Relaxed crystal structures

NiGeRuO5 (I4/mmm), relaxed in r2SCAN+U:
{"group": "I4/mmm", "cell": {"a": 4.983, "c": 15.131}, "sites": [["Ni", "4e", 0, 0, 0.1367], ["Ge", "4e", 0, 0, 0.3701], ["Ru", "4c", 0, 0.5, 0], ["O", "4e", 0, 0, 0.2605], ["O", "16m", 0.243, 0.243, 0.4211]]}

NiGeRuO5 (P-1), relaxed in r2SCAN+U:
{"group": "P-1", "cell": {"a": 7.595, "b": 8.353, "c": 5.922, "alpha": 90.95, "beta": 101.07, "gamma": 106.05}, "sites": [["Ru", "2i", 0.3191, 0.7039, 0.4538], ["Ru", "2i", 0.3047, 0.7019, 0.9521], ["Ni", "2i", 0.1083, 0.3802, 0.6391], ["Ni", "2i", 0.1002, 0.9181, 0.1584], ["Ge", "2i", 0.2849, 0.0533, 0.7043], ["Ge", "2i", 0.2851, 0.3348, 0.1841], ["O", "2i", 0.1012, 0.1558, 0.1374], ["O", "2i", 0.1286, 0.6799, 0.1701], ["O", "2i", 0.2893, 0.4588, 0.9466], ["O", "2i", 0.2949, 0.9375, 0.95], ["O", "2i", 0.1046, 0.1447, 0.6594], ["O", "2i", 0.1277, 0.6304, 0.6452], ["O", "2i", 0.2956, 0.458, 0.4337], ["O", "2i", 0.2987, 0.9374, 0.4612], ["O", "2i", 0.4969, 0.2675, 0.2414], ["O", "2i", 0.4954, 0.2316, 0.7547]]}

NiGeRuO5 (P-1), relaxed in r2SCAN+U:
{"group": "P-1", "cell": {"a": 5.368, "b": 4.811, "c": 6.737, "alpha": 68.33, "beta": 100.46, "gamma": 90.37}, "sites": [["Ru", "1a", 0, 0, 0], ["Ru", "1e", 0.5, 0.5, 0], ["Ni", "2i", 0.4491, 0.8117, 0.3769], ["Ge", "2i", 0.9267, 0.3064, 0.3751], ["O", "2i", 0.1572, 0.7227, 0.897], ["O", "2i", 0.3372, 0.131, 0.09], ["O", "2i", 0.5966, 0.4835, 0.3103], ["O", "2i", 0.7769, 0.9362, 0.5082], ["O", "2i", 0.9262, 0.3297, 0.6842]]}

NiGeRuO5 (P-1), relaxed in r2SCAN+U:
{"group": "P-1", "cell": {"a": 5.362, "b": 4.811, "c": 30.941, "alpha": 85.28, "beta": 91.97, "gamma": 90.16}, "sites": [["Ru", "1a", 0, 0, 0], ["Ru", "1e", 0.5, 0.5, 0], ["Ru", "2i", 0.3565, 0.9565, 0.0807], ["Ru", "2i", 0.857, 0.458, 0.0805], ["Ru", "2i", 0.718, 0.9159, 0.1606], ["Ru", "2i", 0.2113, 0.4093, 0.1611], ["Ni", "2i", 0.0867, 0.879, 0.2369], ["Ni", "2i", 0.145, 0.3545, 0.2863], ["Ni", "2i", 0.5284, 0.3236, 0.3552], ["Ni", "2i", 0.5878, 0.7954, 0.4061], ["Ni", "2i", 0.9704, 0.7634, 0.4747], ["Ge", "2i", 0.5649, 0.3766, 0.2372], ["Ge", "2i", 0.661, 0.8588, 0.2855], ["Ge", "2i", 0.0112, 0.82, 0.3572], ["Ge", "2i", 0.105, 0.2975, 0.4042], ["Ge", "2i", 0.4532, 0.2613, 0.4764], ["O", "2i", 0.4678, 0.7689, 0.8167], ["O", "2i", 0.8283, 0.7355, 0.8975], ["O", "2i", 0.1871, 0.6974, 0.9769], ["O", "2i", 0.5442, 0.654, 0.058], ["O", "2i", 0.8984, 0.6101, 0.1389], ["O", "2i", 0.6034, 0.2549, 0.8608], ["O", "2i", 0.9556, 0.2161, 0.9424], ["O", "2i", 0.3137, 0.1721, 0.0229], ["O", "2i", 0.6721, 0.127, 0.1038], ["O", "2i", 0.0275, 0.0871, 0.1806], ["O", "2i", 0.2464, 0.529, 0.2221], ["O", "2i", 0.3852, 0.0588, 0.2637], ["O", "2i", 0.5108, 0.5192, 0.2942], ["O", "2i", 0.6818, 0.9649, 0.3418], ["O", "2i", 0.8301, 0.5024, 0.3818], ["O", "2i", 0.9508, 0.9582, 0.4141], ["O", "2i", 0.1245, 0.4062, 0.4605], ["O", "2i", 0.2721, 0.9436, 0.501], ["O", "2i", 0.3919, 0.3996, 0.5333], ["O", "2i", 0.566, 0.8468, 0.5799], ["O", "2i", 0.7138, 0.3847, 0.6205], ["O", "2i", 0.8344, 0.8405, 0.6527], ["O", "2i", 0.0115, 0.2904, 0.6991], ["O", "2i", 0.1608, 0.828, 0.739], ["O", "2i", 0.2712, 0.2882, 0.7752]]}

NiGeRuO5 (P-1), relaxed in r2SCAN+U:
{"group": "P-1", "cell": {"a": 5.532, "b": 5.552, "c": 6.934, "alpha": 106.81, "beta": 107.94, "gamma": 54.49}, "sites": [["Ru", "1a", 0, 0, 0], ["Ru", "1b", 0, 0, 0.5], ["Ni", "2i", 0.6255, 0.6374, 0.2201], ["Ge", "2i", 0.3559, 0.3712, 0.2741], ["O", "2i", 0.7851, 0.1937, 0.2454], ["O", "2i", 0.2613, 0.5741, 0.0643], ["O", "2i", 0.4341, 0.7567, 0.4722], ["O", "2i", 0.6726, 0.9441, 0.8511], ["O", "2i", 0.0078, 0.3535, 0.6453]]}

NiGeRuO5 (P-1), relaxed in r2SCAN+U:
{"group": "P-1", "cell": {"a": 5.549, "b": 5.462, "c": 7.078, "alpha": 108.62, "beta": 109.6, "gamma": 54.83}, "sites": [["Ge", "1a", 0, 0, 0], ["Ge", "1b", 0, 0, 0.5], ["Ni", "2i", 0.629, 0.6362, 0.2176], ["Ru", "2i", 0.3626, 0.3958, 0.2777], ["O", "2i", 0.8216, 0.1687, 0.2458], ["O", "2i", 0.241, 0.5897, 0.0478], ["O", "2i", 0.4071, 0.7597, 0.4558], ["O", "2i", 0.6746, 0.9561, 0.8532], ["O", "2i", 0.0176, 0.3417, 0.6378]]}

NiGeRuO5 (Pnma), relaxed in r2SCAN+U:
{"group": "Pnma", "cell": {"a": 7.384, "b": 6.54, "c": 7.764}, "sites": [["Ni", "4b", 0, 0, 0.5], ["Ru", "4c", 0.1397, 0.25, 0.2351], ["Ge", "4c", 0.8845, 0.25, 0.8764], ["O", "4c", 0.6819, 0.25, -0.0045], ["O", "4c", 0.0852, 0.25, 0.9911], ["O", "8d", 0.8769, 0.0441, 0.7316], ["O", "4c", 0.3913, 0.25, 0.1443]]}

NiGeRuO5 (Cc), relaxed in r2SCAN+U:
{"group": "Cc", "cell": {"a": 9.769, "b": 5.11, "c": 6.994, "beta": 111.13}, "sites": [["Ru", "4a", 0, 0.0022, 0], ["Ni", "4a", 0.1337, 0.5139, 0.2086], ["Ge", "4a", 0.8762, 0.5118, 0.2803], ["O", "4a", 0.9906, 0.2068, 0.2529], ["O", "4a", 0.9065, 0.6565, 0.0416], ["O", "4a", 0.074, 0.6571, 0.4346], ["O", "4a", 0.8169, 0.1691, 0.8476], ["O", "4a", 0.1964, 0.1312, 0.6501]]}

NiTiGeO5 (Cc), relaxed in r2SCAN+U:
{"group": "Cc", "cell": {"a": 9.839, "b": 5.012, "c": 7.03, "beta": 111.3}, "sites": [["Ti", "4a", 0, 0.0112, 0], ["Ni", "4a", 0.1318, 0.5099, 0.1983], ["Ge", "4a", 0.8728, 0.5095, 0.2675], ["O", "4a", 0.9862, 0.2011, 0.2423], ["O", "4a", 0.908, 0.6583, 0.0327], ["O", "4a", 0.0706, 0.6686, 0.4199], ["O", "4a", 0.8169, 0.1694, 0.8361], ["O", "4a", 0.1936, 0.1254, 0.6389]]}

NiTiGeO5 (P-1), relaxed in r2SCAN+U:
{"group": "P-1", "cell": {"a": 5.523, "b": 5.546, "c": 6.984, "alpha": 106.83, "beta": 108.15, "gamma": 53.56}, "sites": [["Ti", "1a", 0, 0, 0], ["Ti", "1b", 0, 0, 0.5], ["Ni", "2i", 0.6302, 0.6323, 0.2194], ["Ge", "2i", 0.3585, 0.3656, 0.2751], ["O", "2i", 0.7944, 0.1869, 0.2423], ["O", "2i", 0.2576, 0.5853, 0.0732], ["O", "2i", 0.4302, 0.7603, 0.4719], ["O", "2i", 0.6749, 0.9426, 0.8513], ["O", "2i", 0.0072, 0.3513, 0.6462]]}

NiTiGeO5 (P-1), relaxed in r2SCAN+U:
{"group": "P-1", "cell": {"a": 5.388, "b": 4.836, "c": 30.702, "alpha": 85.36, "beta": 93.83, "gamma": 90.15}, "sites": [["Ti", "1a", 0, 0, 0], ["Ti", "1e", 0.5, 0.5, 0], ["Ti", "2i", 0.3312, 0.9587, 0.0814], ["Ti", "2i", 0.8341, 0.4652, 0.0793], ["Ti", "2i", 0.6706, 0.9316, 0.1598], ["Ti", "2i", 0.1544, 0.4104, 0.1601], ["Ni", "2i", 0.0385, 0.8776, 0.2362], ["Ni", "2i", 0.1064, 0.3547, 0.2854], ["Ni", "2i", 0.5025, 0.3226, 0.3546], ["Ni", "2i", 0.57, 0.7954, 0.4055], ["Ni", "2i", 0.9661, 0.7631, 0.4747], ["Ge", "2i", 0.5178, 0.3761, 0.2361], ["Ge", "2i", 0.6212, 0.8582, 0.2842], ["Ge", "2i", -0.015, 0.8197, 0.3567], ["Ge", "2i", 0.0872, 0.2973, 0.4036], ["Ge", "2i", 0.4493, 0.2611, 0.4765], ["O", "2i", 0.5118, 0.7652, 0.8178], ["O", "2i", 0.8584, 0.7286, 0.8979], ["O", "2i", 0.1948, 0.6933, 0.9766], ["O", "2i", 0.5286, 0.6512, 0.0571], ["O", "2i", 0.8602, 0.6065, 0.1382], ["O", "2i", 0.6397, 0.2453, 0.8625], ["O", "2i", 0.9731, 0.2105, 0.9429], ["O", "2i", 0.3044, 0.1692, 0.023], ["O", "2i", 0.6411, 0.1255, 0.1035], ["O", "2i", -0.0212, 0.0835, 0.1782], ["O", "2i", 0.1934, 0.525, 0.2204], ["O", "2i", 0.3426, 0.0599, 0.2626], ["O", "2i", 0.4727, 0.5195, 0.2934], ["O", "2i", 0.6533, 0.9638, 0.3411], ["O", "2i", 0.8092, 0.5022, 0.3813], ["O", "2i", 0.9351, 0.9588, 0.4137], ["O", "2i", 0.1177, 0.406, 0.4605], ["O", "2i", 0.273, 0.9439, 0.501], ["O", "2i", 0.3982, 0.4004, 0.5335], ["O", "2i", 0.5811, 0.8469, 0.5804], ["O", "2i", 0.7368, 0.3853, 0.6211], ["O", "2i", 0.8624, 0.8418, 0.6534], ["O", "2i", 0.0481, 0.2903, 0.7003], ["O", "2i", 0.2042, 0.8274, 0.7397], ["O", "2i", 0.328, 0.2846, 0.7764]]}

NiGeRuO5 (P-1), relaxed in r2SCAN+U:
{"group": "P-1", "cell": {"a": 4.81, "b": 5.361, "c": 12.66, "alpha": 102.95, "beta": 90.3, "gamma": 90.15}, "sites": [["Ni", "2i", 0.0018, 0.1396, 0.414], ["Ni", "2i", 0.4982, 0.8778, 0.71], ["Ge", "2i", 0.0025, 0.6445, 0.2904], ["Ge", "2i", 0.4973, 0.621, 0.4106], ["Ru", "2i", 0.0105, 0.8864, 0.1013], ["Ru", "2i", 0.5, 0.378, 0.0989], ["O", "2i", 0.14, 0.059, 0.7469], ["O", "2i", 0.1732, 0.5936, 0.1551], ["O", "2i", 0.1674, 0.2148, 0.5668], ["O", "2i", 0.1727, 0.8329, 0.9513], ["O", "2i", 0.1954, 0.4054, 0.3494], ["O", "2i", 0.3078, 0.8642, 0.3567], ["O", "2i", 0.3269, 0.3333, 0.9544], ["O", "2i", 0.3264, 0.0921, 0.1482], ["O", "2i", 0.3276, 0.5367, 0.74], ["O", "2i", 0.3612, 0.6833, 0.5513]]}
